Relaxed surfaces of CaNiPd6 (Fm-3m)

Miller indices refer to the conventional cell with roughly a = 7.9 Å. A slab's termination, or an adsorbate's site, needn't be the most stable one. Unless it was free, the lattice is the bulk crystal's, which may come from another functional.

A (111) slab (6 Ca, 6 Ni and 36 Pd atoms), relaxed in r2SCAN with the first 16 atoms held:
48
Lattice="5.5831 0 0 0 9.6702 0 0 0 26.4165" pbc="T T F"
Pd 1.396 0.806 12.069
Pd 4.187 0.806 12.069
Ca 0 3.223 12.069
Pd 2.792 3.223 12.069
Pd 1.396 5.641 12.069
Pd 4.187 5.641 12.069
Pd 0 8.059 12.069
Ca 2.792 8.059 12.069
Pd 0 1.612 14.348
Ni 2.792 1.612 14.348
Pd 1.396 4.029 14.348
Pd 4.187 4.029 14.348
Ni 0 6.447 14.348
Pd 2.792 6.447 14.348
Pd 1.396 8.864 14.348
Pd 4.187 8.864 14.348
Ca 2.792 1.628 6.986
Ca 0 6.463 6.986
Pd 0 1.594 7.633
Pd 2.792 6.429 7.633
Pd 1.434 4.069 7.653
Pd 4.149 4.069 7.653
Pd 1.358 8.904 7.653
Pd 4.225 8.904 7.653
Pd 2.792 0.044 9.778
Pd 1.428 2.401 9.771
Pd 4.155 2.401 9.771
Pd 0 4.879 9.778
Pd 1.363 7.236 9.771
Pd 4.22 7.236 9.771
Ni 0 0.006 9.867
Ni 2.792 4.841 9.867
Pd 2.792 0.007 16.605
Pd 1.412 2.397 16.584
Pd 4.171 2.397 16.584
Pd 0 4.842 16.605
Pd 1.38 7.232 16.584
Pd 4.203 7.232 16.584
Ca 2.792 4.825 16.695
Ca 0 9.66 16.695
Ni 0 3.204 18.681
Ni 2.792 8.039 18.681
Pd 2.792 3.178 18.946
Pd 0 8.013 18.946
Pd 1.417 0.8 18.953
Pd 4.166 0.8 18.953
Pd 1.375 5.635 18.953
Pd 4.208 5.635 18.953

A (331) slab (12 Ca, 12 Ni and 72 Pd atoms), relaxed in r2SCAN with the first 32 atoms held:
96
Lattice="5.5831 0 0 0 24.3362 0 0 0 24.9827" pbc="T T F"
Ni 0 1.281 11.133
Pd 2.792 1.281 11.133
Pd 1.396 7.365 11.133
Pd 4.187 7.365 11.133
Pd 0 13.449 11.133
Ni 2.792 13.449 11.133
Pd 1.396 19.533 11.133
Pd 4.187 19.533 11.133
Ca 0 5.123 12.038
Pd 2.792 5.123 12.038
Pd 1.396 11.207 12.038
Pd 4.187 11.207 12.038
Pd 0 17.291 12.038
Ca 2.792 17.291 12.038
Pd 1.396 23.376 12.038
Pd 4.187 23.376 12.038
Pd 1.396 2.882 12.944
Pd 4.187 2.882 12.944
Ni 0 8.966 12.944
Pd 2.792 8.966 12.944
Pd 1.396 15.05 12.944
Pd 4.187 15.05 12.944
Pd 0 21.134 12.944
Ni 2.792 21.134 12.944
Pd 0 0.64 13.85
Ca 2.792 0.64 13.85
Pd 1.396 6.724 13.85
Pd 4.187 6.724 13.85
Ca 0 12.809 13.85
Pd 2.792 12.809 13.85
Pd 1.396 18.893 13.85
Pd 4.187 18.893 13.85
Pd 2.792 10.288 7.568
Pd 0 22.456 7.568
Pd 1.43 4.364 7.709
Pd 4.153 4.364 7.709
Pd 1.362 16.532 7.709
Pd 4.221 16.532 7.709
Ca 2.792 1.797 7.879
Ni 0 10.166 7.941
Ca 0 13.965 7.879
Ni 2.792 22.334 7.941
Pd 1.389 7.986 8.349
Pd 4.194 7.986 8.349
Pd 1.403 20.154 8.349
Pd 4.181 20.154 8.349
Pd 0 1.964 8.522
Pd 2.792 14.132 8.522
Pd 0 5.887 9.312
Pd 1.396 11.936 9.309
Pd 4.188 11.936 9.309
Pd 2.792 18.055 9.312
Pd 1.396 24.104 9.309
Pd 4.187 24.104 9.309
Ni 2.792 5.809 9.44
Ni 0 17.977 9.44
Pd 1.433 3.484 10.211
Pd 4.15 3.484 10.211
Ca 2.792 9.602 10.174
Pd 1.358 15.652 10.211
Pd 4.225 15.652 10.211
Ca 0 21.77 10.174
Pd 0 9.601 10.313
Pd 2.792 21.769 10.313
Ni 2.792 4.47 14.662
Pd 1.388 10.51 14.722
Pd 4.195 10.51 14.722
Ni 0 16.638 14.662
Pd 1.403 22.678 14.722
Pd 4.18 22.678 14.722
Pd 0 4.406 14.77
Pd 2.792 16.574 14.77
Pd 1.343 2.222 15.692
Pd 4.24 2.222 15.692
Pd 0 8.292 15.704
Pd 1.449 14.39 15.692
Pd 4.134 14.39 15.692
Pd 2.792 20.46 15.704
Ca 2.792 8.299 15.967
Ca 0 20.467 15.967
Ni 0 0.03 16.348
Ni 2.792 12.199 16.348
Pd 1.388 5.911 16.479
Pd 4.195 5.911 16.479
Pd 1.403 18.079 16.479
Pd 4.18 18.079 16.479
Pd 2.792 0.264 16.69
Pd 0 12.432 16.69
Pd 2.792 3.796 17.216
Pd 0 15.964 17.216
Pd 1.39 10.302 17.378
Pd 4.193 10.302 17.378
Pd 1.402 22.47 17.378
Pd 4.181 22.47 17.378
Ca 0 3.604 17.788
Ca 2.792 15.772 17.788

A (311) slab (10 Ca, 10 Ni and 60 Pd atoms), relaxed in r2SCAN with the first 24 atoms held:
80
Lattice="9.6702 0 0 -3.2234 10.6908 0 0 0 26.9232" pbc="T T F"
Ni 0 0 12.271
Pd 4.835 0 12.271
Pd -0.806 2.673 12.271
Pd 4.029 2.673 12.271
Ni -1.612 5.345 12.271
Pd 3.223 5.345 12.271
Pd -2.418 8.018 12.271
Pd 2.418 8.018 12.271
Pd 2.418 0.729 13.462
Pd 7.253 0.729 13.462
Ca 1.612 3.402 13.462
Pd 6.447 3.402 13.462
Pd 0.806 6.074 13.462
Pd 5.641 6.074 13.462
Ca 0 8.747 13.462
Pd 4.835 8.747 13.462
Pd 0 1.458 14.652
Ni 4.835 1.458 14.652
Pd -0.806 4.131 14.652
Pd 4.029 4.131 14.652
Pd -1.612 6.803 14.652
Ni 3.223 6.803 14.652
Pd -2.418 9.476 14.652
Pd 2.418 9.476 14.652
Pd 6.905 5.036 7.823
Pd 5.293 10.381 7.823
Ni 7.736 2.267 8.112
Ni 6.124 7.612 8.112
Ca 1.7 0.511 8.25
Ca 0.088 5.856 8.25
Pd 6.081 0.348 8.609
Pd 5.265 3.081 8.635
Pd 4.47 5.693 8.609
Pd 3.653 8.426 8.635
Pd 0.839 3.165 8.797
Pd -0.772 8.51 8.797
Pd 3.895 1.174 9.861
Pd 8.145 3.966 9.94
Pd 2.283 6.519 9.861
Pd 6.533 9.311 9.94
Pd 8.981 1.197 9.953
Ni 3.137 3.882 10.04
Pd 7.369 6.542 9.953
Ni 1.525 9.227 10.04
Ca 6.427 1.941 10.957
Pd 5.625 4.617 11.008
Ca 4.815 7.286 10.957
Pd 4.014 9.962 11.008
Pd 1.62 1.91 11.069
Pd 0.803 4.646 11.065
Pd 0.008 7.255 11.069
Pd -0.809 9.992 11.065
Pd 7.204 2.171 15.814
Pd 5.592 7.517 15.814
Pd 2.494 2.152 15.86
Pd 1.643 4.916 15.866
Ca 6.445 4.859 15.868
Pd 0.883 7.497 15.86
Ca 4.833 10.204 15.868
Pd 0.031 10.261 15.866
Ni -0.024 2.894 16.933
Ni -1.636 8.24 16.933
Pd 0.874 0.267 16.981
Pd -0.738 5.612 16.981
Pd 5.605 0.255 17.057
Pd 4.817 2.887 17.062
Pd 3.994 5.6 17.057
Pd 3.205 8.233 17.062
Pd 2.298 3.606 18.114
Pd 0.687 8.952 18.114
Pd 8 1.003 18.192
Pd 7.225 3.586 18.19
Pd 6.388 6.348 18.192
Pd 5.614 8.931 18.19
Ca 3.47 1.045 18.741
Ca 1.858 6.391 18.741
Pd 0.67 1.726 19.18
Pd -0.098 4.279 19.179
Pd -0.942 7.072 19.18
Pd -1.709 9.625 19.179
